Relaxed crystal structures

CaLa2CoO6 (P21/c), relaxed in r2SCAN+U:
{"group": "P2_1/n", "cell": {"a": 5.622, "b": 5.716, "c": 8.01, "beta": 90.74}, "sites": [["La", "4e", 0.9878, 0.0444, 0.2504], ["Co", "2b", 0.5, 0, 0], ["Ca", "2c", 0, 0.5, 0], ["O", "4e", 0.0909, 0.4713, 0.2733], ["O", "4e", 0.6843, 0.2696, 0.0521], ["O", "4e", 0.2322, 0.1882, 0.9535]]}
